Relaxed surfaces of WSi (Pnma)

Miller indices refer to the conventional cell with roughly a = 5.8 Å, b = 3.2 Å, c = 6.3 Å. A slab's termination, or an adsorbate's site, needn't be the most stable one. Unless it was free, the lattice is the bulk crystal's, which may come from another functional.

A (011) slab (16 Si and 16 W atoms), relaxed in r2SCAN:
32
Lattice="5.7892 0 0 0 7.2749 0 0 0 25.0362" pbc="T T F"
Si 3.836 0.752 7.444
Si 4.848 4.389 7.444
W 5.743 2.15 8.119
W 2.941 5.787 8.119
W 3.007 3.01 8.52
W 5.677 6.647 8.52
Si 1.936 0.754 8.976
Si 0.959 4.391 8.976
Si 4.886 3.009 10.258
Si 3.798 6.646 10.258
W 0.061 0.702 10.851
W 2.833 4.34 10.851
W 2.915 1.605 11.309
W 5.769 5.242 11.309
Si 0.932 2.973 11.984
Si 1.963 6.61 11.984
Si 4.858 1.55 13.053
Si 3.826 5.188 13.053
W 2.874 2.918 13.727
W 0.021 6.556 13.727
W 2.956 0.184 14.185
W 5.728 3.821 14.185
Si 0.903 1.514 14.778
Si 1.992 5.152 14.778
Si 4.83 0.132 16.06
Si 3.853 3.769 16.06
W 2.782 1.514 16.516
W 0.112 5.151 16.516
W 0.047 2.374 16.917
W 2.848 6.011 16.917
Si 0.942 0.134 17.592
Si 1.953 3.771 17.592

A (101) slab (12 Si and 12 W atoms), relaxed in r2SCAN:
24
Lattice="3.1637 0 0 0 8.7424 0 0 0 26.8434" pbc="T T F"
Si 0.791 7.576 7.473
Si 0.791 2.737 7.754
W 2.373 0.773 8.311
W 0.791 5.171 8.464
W 2.373 3.545 9.735
W 0.791 7.925 9.965
Si 2.373 5.961 10.353
Si 2.373 1.065 10.768
Si 0.791 2.849 11.694
Si 0.791 6.616 12.249
W 0.791 0.352 12.649
W 2.373 4.668 12.639
W 0.791 3 14.205
W 2.373 7.315 14.195
Si 2.373 1.051 14.594
Si 2.373 4.818 15.149
Si 0.791 6.602 16.076
Si 0.791 1.706 16.49
W 2.373 8.485 16.879
W 0.791 4.122 17.108
W 2.373 2.496 18.379
W 0.791 6.895 18.533
Si 2.373 4.93 19.089
Si 2.373 0.091 19.37

A (010) slab (16 Si and 16 W atoms), relaxed in r2SCAN:
32
Lattice="5.7892 0 0 0 6.551 0 0 0 25.8128" pbc="T T F"
Si 1.955 0.308 7.393
Si 4.849 2.968 7.393
W 2.868 4.459 7.527
W 5.762 5.368 7.527
W 0.05 1.125 8.937
W 2.945 2.15 8.937
Si 0.913 3.613 8.912
Si 3.808 6.214 8.912
Si 1.967 0.372 10.536
Si 4.862 2.903 10.536
W 2.853 4.423 10.536
W 5.747 5.403 10.536
W 0.037 1.144 12.104
W 2.932 2.132 12.104
Si 0.934 3.654 12.112
Si 3.829 6.172 12.112
Si 1.961 0.378 13.701
Si 4.855 2.897 13.701
W 2.857 4.419 13.709
W 5.752 5.407 13.709
W 0.042 1.148 15.277
W 2.936 2.128 15.277
Si 0.928 3.647 15.277
Si 3.822 6.179 15.277
Si 1.981 0.337 16.901
Si 4.876 2.938 16.901
W 2.844 4.401 16.876
W 5.739 5.426 16.876
W 0.027 1.183 18.286
W 2.922 2.092 18.286
Si 0.94 3.583 18.42
Si 3.834 6.243 18.42

A (101) slab (36 Si and 36 W atoms), relaxed in r2SCAN:
72
Lattice="8.7424 0 0 0 9.491 0 0 0 26.8434" pbc="T T F"
Si 7.122 0.78 7.742
Si 2.737 2.362 7.711
Si 7.122 3.944 7.742
Si 2.737 5.526 7.711
Si 7.122 7.108 7.742
Si 2.737 8.69 7.711
W 0.841 0.78 8.346
W 0.841 3.944 8.346
W 0.841 7.108 8.346
W 5.192 2.362 8.376
W 5.192 5.526 8.376
W 5.192 8.69 8.376
W 3.513 0.78 9.697
W 7.943 2.362 9.74
W 3.513 3.944 9.697
W 7.943 5.526 9.74
W 3.513 7.108 9.697
W 7.943 8.69 9.74
Si 5.955 0.78 10.251
Si 5.955 3.944 10.251
Si 5.955 7.108 10.251
Si 1.039 0.78 10.766
Si 1.039 3.944 10.766
Si 1.039 7.108 10.766
Si 2.861 2.362 11.634
Si 2.861 5.526 11.634
Si 2.861 8.69 11.634
Si 6.656 2.362 12.127
Si 6.656 5.526 12.127
Si 6.656 8.69 12.127
W 4.701 0.78 12.57
W 0.372 2.362 12.624
W 4.701 3.944 12.57
W 0.372 5.526 12.624
W 4.701 7.108 12.57
W 0.372 8.69 12.624
W 7.322 0.78 14.088
W 2.993 2.362 14.142
W 7.322 3.944 14.088
W 2.993 5.526 14.142
W 7.322 7.108 14.088
W 2.993 8.69 14.142
Si 1.038 0.78 14.585
Si 1.038 3.944 14.585
Si 1.038 7.108 14.585
Si 4.832 0.78 15.078
Si 4.832 3.944 15.078
Si 4.832 7.108 15.078
Si 6.655 2.362 15.946
Si 6.655 5.526 15.946
Si 6.655 8.69 15.946
Si 1.739 2.362 16.461
Si 1.739 5.526 16.461
Si 1.739 8.69 16.461
W 8.493 0.78 16.972
W 4.181 2.362 17.015
W 8.493 3.944 16.972
W 4.181 5.526 17.015
W 8.493 7.108 16.972
W 4.181 8.69 17.015
W 2.501 0.78 18.336
W 2.501 3.944 18.336
W 2.501 7.108 18.336
W 6.852 2.362 18.366
W 6.852 5.526 18.366
W 6.852 8.69 18.366
Si 4.957 0.78 19.001
Si 0.571 2.362 18.97
Si 4.957 3.944 19.001
Si 0.571 5.526 18.97
Si 4.957 7.108 19.001
Si 0.571 8.69 18.97
